Relaxed structures from a DFT study of S at the Σ11 (332)[1-10] symmetric tilt grain boundary in bcc Mo

They can include metastable forms and reference structures, such as a clean host or a free molecule. Learned potentials proposed many of the starting structures, and made any amorphous part.

A periodic cell (Mo152S), relaxed in r2SCAN with the first 24 atoms held:
153
Lattice="8.9117 5.225 0 -8.9117 5.225 0 0 0 25.9668" pbc="T T T"
Mo 0 1.098 0.653
Mo -4.456 6.323 0.653
Mo 0 6.323 0.653
Mo 4.456 6.323 0.653
Mo -6.684 4.911 0.96
Mo -2.228 4.911 0.96
Mo 2.228 4.911 0.96
Mo 6.684 4.911 0.96
Mo -4.456 3.46 1.868
Mo 0 3.46 1.868
Mo 4.456 3.46 1.868
Mo 0 8.685 1.868
Mo 0 0.848 24.099
Mo -4.456 6.073 24.099
Mo 0 6.073 24.099
Mo 4.456 6.073 24.099
Mo -2.228 2.299 25.007
Mo 2.228 2.299 25.007
Mo -2.228 7.524 25.007
Mo 2.228 7.524 25.007
Mo -4.456 3.711 25.314
Mo 0 3.711 25.314
Mo 4.456 3.711 25.314
Mo 0 8.936 25.314
Mo -2.228 2.037 2.444
Mo 2.228 2.035 2.442
Mo -2.229 7.261 2.442
Mo 2.227 7.263 2.443
Mo -0.002 0.595 3.138
Mo -4.455 5.82 3.138
Mo 0 5.821 3.138
Mo 4.457 5.821 3.138
Mo -6.684 4.416 3.77
Mo -2.229 4.416 3.772
Mo 2.228 4.418 3.771
Mo 6.684 4.416 3.771
Mo -4.456 2.987 4.478
Mo -0.003 2.986 4.476
Mo 4.459 2.986 4.475
Mo -0.001 8.211 4.478
Mo -2.229 1.567 5.121
Mo 2.229 1.568 5.118
Mo -2.224 6.792 5.12
Mo 2.231 6.796 5.118
Mo -0.002 0.14 5.802
Mo -4.453 5.364 5.802
Mo -0.003 5.37 5.798
Mo 4.461 5.369 5.798
Mo -6.682 3.947 6.464
Mo -2.228 3.944 6.47
Mo 2.231 3.948 6.455
Mo 6.69 3.944 6.47
Mo -0.007 2.518 7.129
Mo -4.441 7.741 7.129
Mo 0.003 7.747 7.14
Mo 4.461 7.748 7.141
Mo -6.681 6.315 7.801
Mo -2.23 6.322 7.816
Mo 2.23 6.338 7.802
Mo 6.691 6.322 7.817
Mo -4.451 4.899 8.471
Mo -0.01 4.912 8.457
Mo 4.476 4.913 8.458
Mo 0.005 10.125 8.47
Mo 2.232 3.499 9.065
Mo -2.229 3.468 9.174
Mo -2.216 8.691 9.173
Mo 2.234 8.688 9.16
Mo 0.004 2.069 9.787
Mo -4.451 7.294 9.787
Mo -0.006 7.292 9.811
Mo 4.471 7.292 9.811
Mo -6.677 5.83 10.463
Mo -2.259 5.845 10.523
Mo 6.728 5.847 10.523
Mo 2.235 5.873 10.483
Mo -4.467 4.435 11.122
Mo -0.045 4.455 11.1
Mo 4.513 4.453 11.1
Mo 0.024 9.66 11.12
Mo 2.231 3.191 11.611
Mo -2.188 2.947 11.959
Mo -2.259 8.175 11.957
Mo 2.231 8.157 11.962
Mo 0.05 1.555 12.33
Mo -4.496 6.782 12.329
Mo -0.009 6.768 12.327
Mo 4.475 6.767 12.329
S 2.233 2.163 13.637
Mo -4.351 4.017 13.636
Mo 0.076 4.097 13.646
Mo 4.38 4.097 13.646
Mo -6.681 5.061 13.607
Mo -0.104 9.242 13.635
Mo -2.153 5.457 13.909
Mo 6.613 5.457 13.91
Mo 2.229 5.601 13.953
Mo -0.009 1.687 14.927
Mo -4.444 6.91 14.928
Mo -0.013 6.916 14.895
Mo 4.47 6.915 14.895
Mo -2.19 3.134 15.442
Mo 2.228 8.337 15.421
Mo -2.263 8.359 15.442
Mo 2.229 3.247 15.651
Mo -4.466 4.588 16.146
Mo 0.01 9.815 16.146
Mo -0.013 4.613 16.174
Mo 4.471 4.611 16.174
Mo -6.683 5.988 16.817
Mo -2.236 6.002 16.789
Mo 2.228 6.022 16.826
Mo 6.692 6.002 16.788
Mo 0.002 2.225 17.52
Mo -4.456 7.449 17.519
Mo -0.007 7.451 17.497
Mo 4.465 7.45 17.496
Mo -2.229 3.646 18.136
Mo -2.227 8.87 18.137
Mo 2.228 8.866 18.149
Mo 2.227 3.669 18.225
Mo -4.453 5.076 18.819
Mo -0.005 5.086 18.837
Mo 4.464 5.085 18.837
Mo -0.001 10.301 18.819
Mo -6.683 6.501 19.5
Mo -2.23 6.505 19.495
Mo 2.228 6.523 19.502
Mo 6.685 6.506 19.494
Mo -4.453 2.715 20.165
Mo -0.01 2.708 20.172
Mo 4.465 2.709 20.173
Mo -0.004 7.939 20.166
Mo -6.684 4.147 20.841
Mo -2.229 4.144 20.841
Mo 6.688 4.144 20.841
Mo 2.228 4.144 20.853
Mo 0.001 0.345 21.488
Mo -4.458 5.569 21.488
Mo -0.002 5.572 21.49
Mo 4.456 5.572 21.49
Mo -2.229 1.777 22.196
Mo 2.229 1.779 22.197
Mo -2.226 7.003 22.198
Mo 2.229 7.006 22.196
Mo -4.456 3.192 22.825
Mo -0.004 3.19 22.828
Mo 4.459 3.19 22.828
Mo -0.001 8.417 22.826
Mo -6.684 4.636 23.525
Mo -2.228 4.636 23.523
Mo 2.227 4.638 23.527
Mo 6.683 4.637 23.522

A slab (Mo152S), relaxed in r2SCAN with the first 24 atoms held:
153
Lattice="8.9117 5.225 0 -8.9117 5.225 0 0 0 37.54" pbc="T T F"
Mo -0.002 0.821 16.909
Mo -4.458 6.046 16.909
Mo -0.002 6.046 16.909
Mo 4.454 6.046 16.909
Mo -2.23 2.281 17.808
Mo 2.226 2.281 17.808
Mo -2.23 7.506 17.808
Mo 2.226 7.506 17.808
Mo -4.458 3.699 18.123
Mo -0.002 3.699 18.123
Mo 4.454 3.699 18.123
Mo -0.002 8.924 18.123
Mo -0.002 1.111 19.419
Mo -4.458 6.336 19.419
Mo -0.002 6.336 19.419
Mo 4.454 6.336 19.419
Mo -6.686 4.928 19.713
Mo -2.23 4.928 19.713
Mo 2.226 4.928 19.713
Mo 6.682 4.928 19.713
Mo -4.458 3.476 20.641
Mo -0.002 3.476 20.641
Mo 4.454 3.476 20.641
Mo -0.002 8.701 20.641
S 1.536 2.358 5.822
Mo -4.497 4.182 6.472
Mo -0.004 4.21 6.495
Mo 4.465 4.216 6.489
Mo -0.016 9.37 6.486
Mo -6.649 5.548 6.994
Mo -2.245 5.568 7.026
Mo 2.23 5.588 7.037
Mo 6.655 5.516 7.052
Mo -0.077 1.733 7.606
Mo -4.418 7.019 7.622
Mo -0.017 7.025 7.614
Mo 4.453 7.029 7.621
Mo -2.229 3.171 8.166
Mo 2.245 3.168 8.178
Mo 2.229 8.345 8.185
Mo -2.229 8.383 8.194
Mo -4.474 4.613 8.905
Mo -0.009 4.608 8.919
Mo 4.445 4.614 8.917
Mo 0.014 9.836 8.902
Mo -6.687 6.013 9.563
Mo -2.24 6.007 9.563
Mo 2.22 6.009 9.565
Mo 6.677 6.01 9.578
Mo 0.003 2.24 10.242
Mo -4.466 7.466 10.25
Mo -0.006 7.461 10.258
Mo 4.456 7.468 10.254
Mo -2.234 3.655 10.924
Mo 2.22 3.651 10.936
Mo -2.232 8.877 10.934
Mo 2.221 8.876 10.925
Mo -4.46 5.084 11.627
Mo -0.002 5.084 11.626
Mo 4.449 5.082 11.63
Mo -0.001 10.308 11.624
Mo -6.689 6.513 12.283
Mo -2.236 6.515 12.285
Mo 2.225 6.517 12.288
Mo 6.682 6.516 12.287
Mo -4.46 2.72 12.955
Mo -0.009 2.715 12.959
Mo 4.452 2.719 12.959
Mo -0.005 7.943 12.959
Mo -6.688 4.139 13.639
Mo -2.231 4.139 13.638
Mo 2.222 4.137 13.64
Mo 6.68 4.138 13.639
Mo -0.004 0.335 14.274
Mo -4.461 5.559 14.275
Mo -0.005 5.559 14.275
Mo 4.451 5.56 14.276
Mo -2.233 1.764 14.98
Mo 2.225 1.765 14.979
Mo -2.231 6.989 14.98
Mo 2.225 6.99 14.98
Mo -4.459 3.173 15.619
Mo -0.005 3.173 15.618
Mo 4.451 3.173 15.62
Mo -0.004 8.398 15.62
Mo -6.687 4.62 16.311
Mo -2.231 4.621 16.31
Mo 2.224 4.621 16.31
Mo 6.681 4.62 16.309
Mo -2.231 2.045 21.228
Mo 2.225 2.045 21.228
Mo -2.231 7.27 21.228
Mo 2.225 7.27 21.228
Mo -0.003 0.598 21.921
Mo -4.459 5.823 21.921
Mo -0.003 5.823 21.921
Mo 4.453 5.823 21.921
Mo -6.686 4.415 22.561
Mo -2.23 4.415 22.561
Mo 2.226 4.415 22.561
Mo 6.681 4.415 22.561
Mo -4.459 2.985 23.266
Mo -0.003 2.985 23.265
Mo 4.453 2.985 23.266
Mo -0.003 8.21 23.266
Mo -2.23 1.564 23.899
Mo 2.226 1.564 23.899
Mo -2.23 6.789 23.899
Mo 2.226 6.789 23.899
Mo -0.003 0.144 24.584
Mo -4.459 5.369 24.584
Mo -0.003 5.369 24.584
Mo 4.453 5.369 24.584
Mo -6.686 3.94 25.254
Mo -2.231 3.94 25.254
Mo 2.225 3.94 25.254
Mo 6.681 3.94 25.254
Mo -0.001 2.508 25.911
Mo -4.457 7.733 25.911
Mo -0.001 7.733 25.911
Mo 4.454 7.733 25.911
Mo -6.687 6.303 26.613
Mo -2.231 6.303 26.613
Mo 2.225 6.303 26.613
Mo 6.681 6.303 26.613
Mo -4.457 4.892 27.29
Mo -0.001 4.893 27.29
Mo 4.455 4.892 27.29
Mo -0.001 10.117 27.29
Mo -2.23 3.434 27.972
Mo 2.226 3.434 27.972
Mo -2.23 8.659 27.971
Mo 2.226 8.659 27.971
Mo -0.001 2.045 28.631
Mo -4.457 7.27 28.631
Mo -0.001 7.27 28.631
Mo 4.455 7.27 28.631
Mo -6.684 5.803 29.361
Mo -2.228 5.803 29.36
Mo 2.228 5.803 29.36
Mo 6.683 5.803 29.36
Mo -4.458 4.456 29.921
Mo -0.002 4.456 29.921
Mo 4.454 4.456 29.921
Mo -0.002 9.681 29.921
Mo -2.231 2.964 30.494
Mo 2.225 2.964 30.494
Mo -2.231 8.189 30.494
Mo 2.225 8.189 30.494
Mo -0.003 1.623 31.055
Mo -4.458 6.848 31.055
Mo -0.003 6.848 31.055
Mo 4.453 6.848 31.055

A slab (Mo151S), relaxed in r2SCAN with the first 24 atoms held:
152
Lattice="8.9117 5.225 0 -8.9117 5.225 0 0 0 37.54" pbc="T T F"
Mo -0.002 0.821 16.909
Mo -4.458 6.046 16.909
Mo -0.002 6.046 16.909
Mo 4.454 6.046 16.909
Mo -2.23 2.281 17.808
Mo 2.226 2.281 17.808
Mo -2.23 7.506 17.808
Mo 2.226 7.506 17.808
Mo -4.458 3.699 18.123
Mo -0.002 3.699 18.123
Mo 4.454 3.699 18.123
Mo -0.002 8.924 18.123
Mo -0.002 1.111 19.419
Mo -4.458 6.336 19.419
Mo -0.002 6.336 19.419
Mo 4.454 6.336 19.419
Mo -6.686 4.928 19.713
Mo -2.23 4.928 19.713
Mo 2.226 4.928 19.713
Mo 6.682 4.928 19.713
Mo -4.458 3.476 20.641
Mo -0.002 3.476 20.641
Mo 4.454 3.476 20.641
Mo -0.002 8.701 20.641
Mo -4.458 4.199 6.487
Mo -0.002 4.199 6.487
Mo 4.454 4.199 6.487
Mo -0.002 9.424 6.487
Mo -6.686 5.541 7.046
Mo -2.231 5.541 7.046
Mo 2.225 5.541 7.046
Mo 6.681 5.541 7.046
Mo -0.002 1.807 7.62
Mo -4.458 7.032 7.62
Mo -0.002 7.032 7.62
Mo 4.454 7.032 7.62
Mo -2.228 3.155 8.18
Mo 2.228 3.155 8.18
Mo -2.228 8.38 8.18
Mo 2.228 8.38 8.18
Mo -4.457 4.622 8.91
Mo -0.001 4.622 8.91
Mo 4.455 4.622 8.91
Mo -0.001 9.847 8.91
Mo -6.685 6.01 9.569
Mo -2.229 6.01 9.569
Mo 2.227 6.01 9.569
Mo 6.683 6.01 9.57
Mo 0 2.244 10.252
Mo -4.456 7.469 10.252
Mo 0 7.469 10.252
Mo 4.456 7.469 10.252
Mo -2.23 3.654 10.927
Mo 2.225 3.654 10.927
Mo -2.231 8.879 10.927
Mo 2.225 8.879 10.927
Mo -4.457 5.084 11.63
Mo -0.001 5.084 11.63
Mo 4.455 5.084 11.63
Mo -0.001 10.309 11.63
Mo -6.686 6.516 12.287
Mo -2.23 6.516 12.287
Mo 2.225 6.516 12.287
Mo 6.681 6.516 12.287
Mo -4.459 2.72 12.956
Mo -0.003 2.72 12.956
Mo 4.453 2.72 12.956
Mo -0.003 7.945 12.956
Mo -6.686 4.139 13.641
Mo -2.23 4.139 13.64
Mo 2.226 4.139 13.641
Mo 6.682 4.139 13.641
Mo -0.003 0.336 14.276
Mo -4.459 5.561 14.276
Mo -0.003 5.561 14.276
Mo 4.453 5.56 14.276
Mo -2.23 1.766 14.979
Mo 2.226 1.766 14.979
Mo -2.23 6.991 14.979
Mo 2.226 6.991 14.979
Mo -4.459 3.174 15.62
Mo -0.003 3.174 15.62
Mo 4.453 3.174 15.62
Mo -0.003 8.399 15.62
Mo -6.687 4.621 16.311
Mo -2.231 4.621 16.311
Mo 2.225 4.622 16.31
Mo 6.681 4.621 16.31
Mo -2.23 2.044 21.226
Mo 2.224 2.044 21.226
Mo -2.23 7.269 21.225
Mo 2.225 7.27 21.227
Mo 0 0.599 21.921
Mo -4.459 5.824 21.919
Mo -0.004 5.824 21.921
Mo 4.452 5.824 21.92
Mo -6.687 4.417 22.559
Mo -2.229 4.417 22.559
Mo 2.225 4.414 22.56
Mo 6.682 4.415 22.561
Mo -4.457 2.986 23.262
Mo -0.003 2.984 23.26
Mo 4.454 2.987 23.257
Mo -0.005 8.21 23.261
Mo -2.23 1.562 23.893
Mo 2.236 1.566 23.904
Mo -2.24 6.79 23.904
Mo 2.226 6.787 23.895
Mo 0 0.144 24.586
Mo -4.459 5.37 24.587
Mo -0.003 5.369 24.587
Mo 4.453 5.36 24.581
Mo -6.686 3.936 25.247
Mo -2.229 3.936 25.247
Mo 2.228 3.935 25.254
Mo 6.679 3.936 25.256
Mo 0.003 2.504 25.904
Mo -4.456 7.733 25.95
Mo -0.007 7.731 25.903
Mo 4.456 7.727 25.908
Mo -6.673 6.312 26.62
Mo -2.241 6.311 26.62
Mo 2.234 6.299 26.61
Mo 6.675 6.298 26.608
Mo -4.456 4.892 27.283
Mo 0.005 4.889 27.282
Mo 4.455 4.868 27.307
Mo -0.004 10.113 27.285
Mo -2.207 3.435 27.947
Mo 2.206 8.659 27.944
Mo 2.229 3.435 27.991
Mo -2.231 8.661 27.992
Mo 0 2.036 28.611
Mo -0.003 7.26 28.611
Mo 4.457 7.306 28.624
Mo -4.457 7.219 28.72
Mo -6.678 5.796 29.305
Mo -2.234 5.794 29.303
Mo 2.213 5.807 29.334
Mo 6.697 5.807 29.333
Mo -4.459 4.414 29.83
Mo 0.009 4.454 29.922
Mo -0.012 9.68 29.923
Mo 4.455 4.617 29.955
Mo 2.161 2.929 30.484
Mo -2.197 2.957 30.465
Mo -2.166 8.154 30.483
Mo 2.194 8.181 30.462
Mo -0.015 1.635 31.059
Mo 0.008 6.86 31.057
Mo 4.454 6.897 31.072
S -4.458 7.824 31.299

A slab (Mo152S), relaxed in r2SCAN with the first 24 atoms held:
153
Lattice="8.9117 5.225 0 -8.9117 5.225 0 0 0 37.54" pbc="T T F"
Mo -0.002 0.821 16.909
Mo -4.458 6.046 16.909
Mo -0.002 6.046 16.909
Mo 4.454 6.046 16.909
Mo -2.23 2.281 17.808
Mo 2.226 2.281 17.808
Mo -2.23 7.506 17.808
Mo 2.226 7.506 17.808
Mo -4.458 3.699 18.123
Mo -0.002 3.699 18.123
Mo 4.454 3.699 18.123
Mo -0.002 8.924 18.123
Mo -0.002 1.111 19.419
Mo -4.458 6.336 19.419
Mo -0.002 6.336 19.419
Mo 4.454 6.336 19.419
Mo -6.686 4.928 19.713
Mo -2.23 4.928 19.713
Mo 2.226 4.928 19.713
Mo 6.682 4.928 19.713
Mo -4.458 3.476 20.641
Mo -0.002 3.476 20.641
Mo 4.454 3.476 20.641
Mo -0.002 8.701 20.641
S -3.904 6.335 5.357
Mo -4.503 4.193 6.497
Mo 0.022 4.183 6.476
Mo 4.472 4.159 6.451
Mo -0.01 9.413 6.48
Mo -6.749 5.534 7.027
Mo 2.239 5.524 7.045
Mo -2.179 5.554 6.967
Mo 6.678 5.516 7.052
Mo -0.004 1.811 7.622
Mo -0.013 7.029 7.622
Mo 4.447 6.989 7.61
Mo -4.462 7.058 7.628
Mo -2.252 3.169 8.145
Mo 2.231 3.159 8.201
Mo -2.229 8.386 8.232
Mo 2.236 8.379 8.169
Mo -4.446 4.621 8.911
Mo -0.009 4.621 8.904
Mo 4.456 4.608 8.911
Mo 0.005 9.839 8.911
Mo -6.688 6.009 9.562
Mo -2.232 6.017 9.566
Mo 2.226 6.003 9.569
Mo 6.682 6.009 9.574
Mo -0.008 2.244 10.248
Mo 4.456 7.465 10.245
Mo -4.464 7.475 10.291
Mo 0.004 7.463 10.255
Mo -2.232 3.655 10.915
Mo 2.22 3.653 10.93
Mo -2.229 8.88 10.928
Mo 2.229 8.878 10.923
Mo -4.459 5.082 11.628
Mo -0.002 5.082 11.63
Mo 4.455 5.089 11.626
Mo 0.002 10.307 11.63
Mo -6.695 6.511 12.289
Mo -2.223 6.507 12.289
Mo 2.227 6.515 12.287
Mo 6.681 6.516 12.285
Mo -4.458 2.719 12.955
Mo -0.005 2.719 12.954
Mo 4.454 2.717 12.951
Mo -0.002 7.944 12.956
Mo -6.685 4.137 13.64
Mo -2.23 4.138 13.639
Mo 2.227 4.138 13.642
Mo 6.682 4.137 13.641
Mo -0.006 0.335 14.278
Mo -4.46 5.56 14.274
Mo -0.001 5.559 14.278
Mo 4.453 5.558 14.276
Mo -2.23 1.766 14.979
Mo 2.225 1.765 14.979
Mo -2.231 6.989 14.979
Mo 2.226 6.991 14.979
Mo -4.458 3.173 15.62
Mo -0.004 3.173 15.619
Mo 4.453 3.173 15.622
Mo -0.002 8.398 15.62
Mo -6.687 4.621 16.31
Mo -2.232 4.621 16.31
Mo 2.225 4.621 16.311
Mo 6.681 4.621 16.311
Mo -2.231 2.045 21.228
Mo 2.225 2.045 21.228
Mo -2.231 7.27 21.228
Mo 2.225 7.27 21.228
Mo -0.003 0.598 21.921
Mo -4.459 5.823 21.921
Mo -0.003 5.823 21.921
Mo 4.452 5.823 21.92
Mo -6.686 4.415 22.561
Mo -2.23 4.415 22.561
Mo 2.225 4.416 22.561
Mo 6.681 4.416 22.561
Mo -4.459 2.985 23.265
Mo -0.003 2.985 23.265
Mo 4.453 2.985 23.265
Mo -0.003 8.21 23.265
Mo -2.23 1.564 23.899
Mo 2.226 1.564 23.898
Mo -2.23 6.789 23.898
Mo 2.226 6.789 23.898
Mo -0.003 0.144 24.584
Mo -4.459 5.369 24.584
Mo -0.003 5.369 24.584
Mo 4.453 5.369 24.584
Mo -6.687 3.94 25.254
Mo -2.231 3.94 25.254
Mo 2.225 3.94 25.254
Mo 6.681 3.94 25.254
Mo -0.001 2.508 25.911
Mo -4.457 7.733 25.911
Mo -0.002 7.733 25.911
Mo 4.454 7.733 25.911
Mo -6.687 6.303 26.613
Mo -2.231 6.303 26.613
Mo 2.225 6.303 26.613
Mo 6.681 6.303 26.613
Mo -4.457 4.893 27.289
Mo -0.001 4.893 27.289
Mo 4.455 4.893 27.289
Mo -0.001 10.118 27.289
Mo -2.23 3.434 27.971
Mo 2.226 3.434 27.971
Mo -2.23 8.659 27.971
Mo 2.226 8.659 27.971
Mo -0.001 2.045 28.63
Mo -4.457 7.27 28.63
Mo -0.001 7.27 28.63
Mo 4.455 7.27 28.63
Mo -6.684 5.803 29.36
Mo -2.228 5.803 29.36
Mo 2.227 5.803 29.36
Mo 6.683 5.803 29.36
Mo -4.458 4.456 29.92
Mo -0.002 4.456 29.92
Mo 4.454 4.456 29.92
Mo -0.002 9.681 29.92
Mo -2.231 2.964 30.494
Mo 2.225 2.964 30.494
Mo -2.231 8.189 30.494
Mo 2.225 8.189 30.494
Mo -0.003 1.623 31.054
Mo -4.459 6.848 31.054
Mo -0.003 6.848 31.054
Mo 4.453 6.848 31.054

A slab (Mo152S), relaxed in r2SCAN with the first 24 atoms held:
153
Lattice="8.9117 5.225 0 -8.9117 5.225 0 0 0 37.54" pbc="T T F"
Mo -0.002 0.821 16.909
Mo -4.458 6.046 16.909
Mo -0.002 6.046 16.909
Mo 4.454 6.046 16.909
Mo -2.23 2.281 17.808
Mo 2.226 2.281 17.808
Mo -2.23 7.506 17.808
Mo 2.226 7.506 17.808
Mo -4.458 3.699 18.123
Mo -0.002 3.699 18.123
Mo 4.454 3.699 18.123
Mo -0.002 8.924 18.123
Mo -0.002 1.111 19.419
Mo -4.458 6.336 19.419
Mo -0.002 6.336 19.419
Mo 4.454 6.336 19.419
Mo -6.686 4.928 19.713
Mo -2.23 4.928 19.713
Mo 2.226 4.928 19.713
Mo 6.682 4.928 19.713
Mo -4.458 3.476 20.641
Mo -0.002 3.476 20.641
Mo 4.454 3.476 20.641
Mo -0.002 8.701 20.641
Mo -4.458 4.201 6.487
Mo -0.002 4.201 6.487
Mo 4.454 4.201 6.487
Mo -0.002 9.426 6.487
Mo -6.687 5.542 7.047
Mo -2.231 5.543 7.047
Mo 2.225 5.542 7.047
Mo 6.681 5.543 7.047
Mo -0.002 1.809 7.62
Mo -4.458 7.034 7.621
Mo -0.002 7.034 7.621
Mo 4.454 7.034 7.621
Mo -2.228 3.157 8.181
Mo 2.228 3.157 8.181
Mo -2.228 8.382 8.181
Mo 2.228 8.382 8.181
Mo -4.457 4.623 8.911
Mo -0.001 4.623 8.911
Mo 4.455 4.623 8.911
Mo -0.001 9.848 8.911
Mo -6.685 6.012 9.57
Mo -2.229 6.012 9.57
Mo 2.227 6.012 9.57
Mo 6.682 6.012 9.57
Mo 0 2.245 10.252
Mo -4.456 7.471 10.252
Mo 0 7.471 10.252
Mo 4.456 7.471 10.252
Mo -2.231 3.656 10.928
Mo 2.225 3.656 10.928
Mo -2.231 8.88 10.928
Mo 2.225 8.881 10.928
Mo -4.457 5.085 11.63
Mo -0.001 5.085 11.63
Mo 4.455 5.085 11.63
Mo -0.001 10.31 11.63
Mo -6.686 6.517 12.287
Mo -2.231 6.517 12.287
Mo 2.225 6.517 12.287
Mo 6.681 6.517 12.287
Mo -4.459 2.721 12.956
Mo -0.003 2.721 12.956
Mo 4.453 2.721 12.956
Mo -0.003 7.946 12.956
Mo -6.686 4.14 13.641
Mo -2.23 4.14 13.641
Mo 2.226 4.14 13.641
Mo 6.682 4.14 13.641
Mo -0.003 0.336 14.276
Mo -4.459 5.561 14.276
Mo -0.003 5.561 14.276
Mo 4.453 5.561 14.276
Mo -2.23 1.766 14.979
Mo 2.225 1.766 14.98
Mo -2.23 6.991 14.979
Mo 2.226 6.991 14.98
Mo -4.459 3.174 15.62
Mo -0.003 3.174 15.62
Mo 4.453 3.174 15.62
Mo -0.003 8.399 15.62
Mo -6.687 4.622 16.31
Mo -2.231 4.622 16.311
Mo 2.225 4.622 16.311
Mo 6.681 4.622 16.311
Mo -2.231 2.044 21.228
Mo 2.225 2.042 21.229
Mo -2.231 7.269 21.228
Mo 2.225 7.27 21.224
Mo -0.004 0.596 21.919
Mo -4.458 5.821 21.92
Mo -0.004 5.823 21.92
Mo 4.453 5.822 21.921
Mo -6.686 4.413 22.559
Mo -2.23 4.413 22.559
Mo 2.226 4.417 22.555
Mo 6.682 4.413 22.56
Mo -4.459 2.983 23.264
Mo -0.001 2.985 23.264
Mo 4.451 2.985 23.264
Mo -0.002 8.208 23.263
Mo -2.23 1.562 23.898
Mo 2.226 1.564 23.896
Mo -2.229 6.787 23.899
Mo 2.226 6.784 23.896
Mo -0.003 0.142 24.582
Mo -4.456 5.367 24.583
Mo -0.005 5.365 24.582
Mo 4.456 5.365 24.583
Mo -6.685 3.939 25.25
Mo -2.227 3.937 25.254
Mo 2.227 3.933 25.258
Mo 6.678 3.936 25.254
Mo -0.011 2.499 25.915
Mo -4.447 7.723 25.914
Mo -0.002 7.733 25.911
Mo 4.458 7.732 25.91
Mo -6.685 6.296 26.608
Mo -2.231 6.3 26.62
Mo 2.225 6.311 26.607
Mo 6.685 6.3 26.619
Mo -4.442 4.89 27.283
Mo -0.002 4.891 27.289
Mo 4.459 4.891 27.29
Mo -0.013 10.114 27.282
Mo 2.228 3.454 27.905
Mo -2.229 3.422 27.988
Mo -2.228 8.648 27.987
Mo 2.228 8.656 27.967
Mo 0.022 2.051 28.639
Mo -4.477 7.275 28.638
Mo -0.006 7.263 28.629
Mo 4.462 7.263 28.628
Mo -6.684 5.814 29.271
Mo 2.227 5.806 29.343
Mo -2.244 5.808 29.369
Mo 6.704 5.808 29.37
Mo -0.004 4.435 29.904
Mo 4.458 4.437 29.903
Mo -4.463 4.468 29.919
Mo 0.006 9.693 29.921
Mo -2.224 2.934 30.509
Mo 2.228 3.018 30.515
Mo -2.236 8.16 30.51
Mo 2.227 8.198 30.486
Mo 0.003 6.839 31.043
Mo 4.448 6.839 31.042
Mo 0.144 1.573 31.126
Mo -4.603 6.796 31.124
S 2.225 1.759 32.551
